Relaxed structures: Cmcm ZrSi2(021) on P63/mmc AuSn(10-10)

3 cells of ZrSi2(021) on 4 of AuSn(10-10), with [3-12] along [2-42-3]; the film is strained by +4.9% and +1.1% in the plane and −1.0% along its normal. The learned potential PET-MAD placed the film on the substrate, for up to three pairs of terminations. DFT then relaxed up to 6 Å on each side of the interface, with the rest of the substrate held and the rest of the film rigid, and the same atoms of each slab alone.

The interface (32 Au, 48 Si, 32 Sn and 24 Zr atoms), relaxed in r2SCAN+rVV10:
136
Lattice="8.6686 5.5855 0 -8.6686 5.5855 0 0 0 40.32" pbc="T T F"
Sn 0.019 1.395 6.723
Sn -4.315 6.981 6.723
Sn 0.019 6.981 6.723
Sn 4.354 6.98 6.723
Au -2.148 2.8 7.865
Au 2.187 2.8 7.865
Au -6.484 5.575 7.873
Au -2.15 5.575 7.873
Au 2.185 5.575 7.873
Au 6.519 5.575 7.873
Au -2.148 8.386 7.865
Au 2.187 8.386 7.865
Sn -4.316 4.188 8.979
Sn 0.018 4.188 8.979
Sn 4.353 4.188 8.979
Sn 0.018 9.774 8.979
Sn -2.167 1.397 10.361
Sn 2.167 1.397 10.361
Sn -2.167 6.983 10.361
Sn 2.167 6.983 10.361
Au 0 0 11.52
Au -4.334 2.793 11.52
Au 0 2.793 11.52
Au 4.334 2.793 11.52
Au -4.334 5.585 11.52
Au 0 5.585 11.52
Au 4.334 5.585 11.52
Au 0 8.378 11.52
Sn -6.501 4.189 12.771
Sn -2.167 4.189 12.771
Sn 2.167 4.189 12.771
Sn 6.501 4.189 12.771
Sn 0 1.396 14.022
Sn -4.334 6.982 14.022
Sn 0 6.982 14.022
Sn 4.334 6.982 14.022
Au 2.165 2.713 15.246
Au 2.188 5.534 15.21
Au 6.539 5.518 15.174
Au -2.215 2.747 15.264
Au -6.668 5.511 15.295
Au -2.164 5.563 15.276
Au -2.122 8.337 15.27
Au 2.172 8.337 15.275
Sn 4.342 4.11 16.425
Sn 0.007 4.229 16.353
Sn -4.373 4.379 16.39
Sn -0.045 9.581 16.792
Sn 6.684 6.515 17.692
Sn 1.966 6.692 17.721
Sn -6.356 6.731 17.813
Sn -1.966 6.916 17.805
Au 4.309 8.107 18.24
Au 0.045 2.645 18.463
Au -4.243 8.202 18.783
Au 4.343 5.429 18.95
Sn 2.232 9.417 19.645
Sn 1.805 4.296 19.73
Au 0.299 7.552 19.744
Sn -1.859 9.644 19.748
Au 0.542 0.374 19.922
Sn -2.268 2.93 20.016
Au -1.478 5.484 20.097
Au -4.363 5.867 20.292
Si -4.785 8.03 21.332
Si 3.946 5.891 21.394
Si -4.545 3.763 21.506
Si -0.824 7.672 21.94
Si 7.86 5.864 21.958
Si -0.729 4.05 22.078
Zr -6.633 5.866 22.52
Zr 2.047 7.712 22.553
Zr 2.05 4.016 22.666
Zr 5.798 4.017 22.736
Zr -2.828 2.108 22.839
Zr -2.809 5.841 22.816
Si 0.061 2.107 23.421
Si 0.04 9.586 23.357
Si 0.049 5.903 23.463
Si 3.735 5.863 23.742
Si -4.903 7.693 23.693
Si -5.007 3.994 23.789
Si -2.752 7.726 24.743
Si -2.756 3.992 24.756
Si 5.905 5.821 24.762
Si -7.765 5.843 25.101
Si 0.897 7.718 25.111
Si 0.869 3.983 25.157
Zr 3.701 3.982 25.747
Zr -4.961 5.861 25.758
Zr 3.709 7.709 25.765
Zr -1.134 2.116 26.035
Zr -1.133 5.861 26.047
Zr -1.112 9.57 26.023
Si 1.697 2.126 26.702
Si 1.697 5.849 26.702
Si 1.697 9.573 26.702
Si -3.345 3.99 27.051
Si 5.324 5.852 27.051
Si -3.345 7.713 27.051
Si -1.079 3.987 27.999
Si 7.589 5.849 27.999
Si -1.079 7.711 27.999
Si 2.549 3.988 28.348
Si -6.119 5.85 28.348
Si 2.549 7.711 28.348
Zr 5.357 3.987 29.016
Zr -3.311 5.848 29.016
Zr 5.357 7.71 29.016
Zr 0.533 2.126 29.257
Zr 0.533 5.85 29.257
Zr 0.533 9.573 29.257
Si -5.33 3.986 29.907
Si 3.339 5.848 29.907
Si -5.33 7.71 29.907
Si -1.718 3.987 30.331
Si 6.951 5.849 30.331
Si -1.718 7.711 30.331
Si 0.511 3.989 31.264
Si -8.157 5.85 31.264
Si 0.511 7.712 31.264
Si 4.246 3.987 31.668
Si -4.422 5.849 31.668
Si 4.246 7.711 31.668
Zr -1.562 2.122 32.337
Zr -1.562 5.846 32.337
Zr -1.562 9.569 32.337
Zr 2.205 2.126 32.473
Zr 2.205 5.85 32.473
Zr 2.205 9.574 32.473
Si -3.729 3.986 33.1
Si 4.939 5.848 33.1
Si -3.729 7.71 33.1
Si 0.344 0.266 33.562
Si 0.344 3.99 33.562
Si 0.344 7.714 33.562

The strained slab of Cmcm ZrSi2(021) alone (48 Si and 24 Zr atoms), relaxed in r2SCAN+rVV10:
72
Lattice="8.6686 5.5855 0 -8.6686 5.5855 0 0 0 25.6" pbc="T T F"
Si -4.774 3.954 6.766
Si 3.894 5.816 6.766
Si -4.774 7.677 6.766
Si -0.73 3.953 7.194
Si 7.939 5.815 7.194
Si -0.729 7.677 7.194
Zr 2.032 3.954 7.861
Zr -6.636 5.816 7.861
Zr 2.032 7.677 7.861
Zr -2.933 2.092 8.008
Zr 5.736 3.953 8.008
Zr -2.933 5.815 8.008
Si -0.03 2.091 8.662
Si -0.03 5.815 8.663
Si -0.03 9.539 8.663
Si -4.936 3.954 9.065
Si 3.733 5.816 9.065
Si -4.936 7.678 9.065
Si -2.729 3.954 9.997
Si 5.94 5.815 9.997
Si -2.729 7.677 9.997
Si 0.85 3.953 10.391
Si -7.819 5.815 10.391
Si 0.85 7.677 10.391
Zr 3.68 3.954 11.051
Zr -4.988 5.816 11.051
Zr 3.68 7.678 11.051
Zr -1.158 2.091 11.326
Zr -1.158 5.815 11.326
Zr -1.158 9.539 11.326
Si 1.667 2.091 11.981
Si 1.667 5.815 11.981
Si 1.667 9.539 11.981
Si -3.375 3.955 12.33
Si 5.293 5.817 12.33
Si -3.375 7.679 12.33
Si -1.11 3.953 13.278
Si 7.559 5.815 13.278
Si -1.11 7.676 13.278
Si 2.518 3.953 13.627
Si -6.15 5.815 13.627
Si 2.519 7.677 13.627
Zr 5.327 3.952 14.295
Zr -3.342 5.814 14.295
Zr 5.327 7.676 14.295
Zr 0.503 2.091 14.535
Zr 0.503 5.815 14.535
Zr 0.503 9.539 14.535
Si -5.36 3.952 15.186
Si 3.308 5.814 15.186
Si -5.36 7.675 15.186
Si -1.749 3.953 15.61
Si 6.92 5.815 15.61
Si -1.749 7.676 15.61
Si 0.481 3.954 16.543
Si -8.188 5.816 16.543
Si 0.481 7.678 16.543
Si 4.216 3.953 16.947
Si -4.453 5.815 16.947
Si 4.216 7.677 16.947
Zr -1.593 2.087 17.616
Zr -1.593 5.811 17.616
Zr -1.593 9.535 17.616
Zr 2.174 2.092 17.751
Zr 2.174 5.815 17.751
Zr 2.174 9.539 17.751
Si -3.76 3.952 18.379
Si 4.909 5.813 18.379
Si -3.76 7.675 18.379
Si 0.313 0.232 18.84
Si 0.313 3.955 18.84
Si 0.313 7.679 18.84
